Relaxed structures: In0.0625Al0.5625Ga0.375As/InP on In0.5Ga0.5As(001)

Each layer is strained to the substrate's lattice, and an alloy is one quasirandom cell.

Bulk In0.0625Al0.5625Ga0.375As, strained in its (001) plane (9 Al, 16 As, 6 Ga and 1 In atoms), relaxed in r2SCAN+rVV10:
32
Lattice="8.3 0 0 0 8.3 0 0 0 11.0149" pbc="T T T"
Al 4.161 4.164 0.669
Al 8.288 4.165 0.665
Ga 4.161 8.285 0.663
Al 8.288 8.285 0.661
As 2.074 4.25 1.982
As 2.074 8.204 1.985
As 6.226 4.15 2.064
As 6.226 8.299 2.065
In 2.074 2.075 3.44
Al 6.224 2.073 3.442
Al 2.077 6.227 3.442
Al 6.225 6.226 3.442
As 0.001 6.225 4.817
As 4.151 6.225 4.815
As 4.242 2.075 4.894
As 8.204 2.076 4.898
Ga 4.165 4.164 6.222
Al 8.282 4.165 6.219
Ga 4.167 8.285 6.221
Ga 8.284 8.286 6.22
As 2.076 0.001 7.573
As 2.075 4.149 7.569
As 6.226 4.16 7.603
As 6.225 8.29 7.606
Ga 2.077 6.225 8.946
Al 6.225 6.225 8.947
Ga 2.077 2.075 8.951
Al 6.225 2.075 8.954
As 0 2.075 10.331
As 4.151 2.075 10.328
As 4.163 6.223 10.302
As 8.287 6.224 10.304

A superlattice of the two layers (15 Al, 24 As, 7 Ga, 26 In and 24 P atoms), relaxed in r2SCAN:
96
Lattice="8.3 0 0 0 8.3 0 0 0 34.2291" pbc="T T T"
Al 4.17 4.167 0.675
Al 8.28 4.168 0.672
Ga 4.169 8.281 0.68
Al 8.28 8.282 0.668
As 2.074 4.252 1.976
As 2.07 8.203 1.984
As 6.225 4.152 2.071
As 6.229 8.298 2.077
In 2.073 2.078 3.431
Al 6.224 2.075 3.442
Al 2.076 6.225 3.437
Al 6.225 6.224 3.444
As 0.002 6.225 4.814
As 4.149 6.225 4.811
As 4.24 2.075 4.887
As 8.205 2.078 4.893
Ga 4.164 4.164 6.214
Al 8.282 4.165 6.212
Ga 4.165 8.286 6.213
Ga 8.285 8.287 6.213
As 2.075 0.001 7.564
As 2.073 4.149 7.56
As 6.226 4.16 7.593
As 6.225 8.291 7.596
Ga 2.076 2.075 8.94
Al 6.225 2.075 8.941
Ga 2.076 6.225 8.933
Al 6.225 6.225 8.934
As 4.152 2.076 10.312
As 8.298 2.076 10.316
As 4.163 6.223 10.286
As 8.287 6.225 10.289
Al 4.161 4.164 11.664
Al 8.288 4.165 11.661
Ga 4.162 8.285 11.66
Al 8.288 8.286 11.658
As 2.074 4.247 12.975
As 2.072 8.206 12.981
As 6.228 0 13.058
As 6.225 4.15 13.054
In 2.075 2.076 14.441
Al 6.223 2.076 14.434
Al 2.077 6.225 14.43
Al 6.224 6.224 14.43
As 0.001 6.227 15.776
As 4.151 6.225 15.778
As 4.253 2.076 15.877
As 8.195 2.075 15.876
In 4.167 4.176 17.416
In 8.283 4.177 17.415
In 4.167 8.274 17.416
In 8.283 8.275 17.416
P 2.075 4.155 18.871
P 6.225 4.172 18.911
P 2.075 8.295 18.871
P 6.225 8.279 18.911
In 2.075 2.075 20.35
In 6.226 2.075 20.361
In 2.075 6.225 20.362
In 6.225 6.225 20.401
P 0.004 2.075 21.834
P 4.147 2.075 21.834
P 0.011 6.225 21.852
P 4.14 6.225 21.852
In 0.004 0.003 23.319
In 4.147 0.004 23.318
In 0.004 4.146 23.319
In 4.147 4.146 23.318
P 2.076 0.001 24.796
P 6.225 0 24.792
P 2.076 4.148 24.796
P 6.225 4.149 24.792
In 2.075 2.074 26.269
In 6.225 2.074 26.269
In 2.075 6.224 26.27
In 6.225 6.224 26.269
P 0.002 2.075 27.743
P 4.149 2.074 27.743
P 0.001 6.224 27.748
P 4.15 6.224 27.748
In 0.004 0.003 29.22
In 4.146 0.003 29.221
In 0.004 4.146 29.221
In 4.146 4.146 29.221
P 2.075 0.003 30.705
P 6.225 0.012 30.688
P 2.075 4.146 30.706
P 6.225 4.138 30.689
In 6.224 6.226 32.136
In 2.075 2.073 32.19
In 6.225 2.074 32.182
In 2.075 6.225 32.177
P 4.173 6.223 33.641
P 8.276 6.225 33.645
P 4.153 2.075 33.683
P 8.297 2.075 33.688
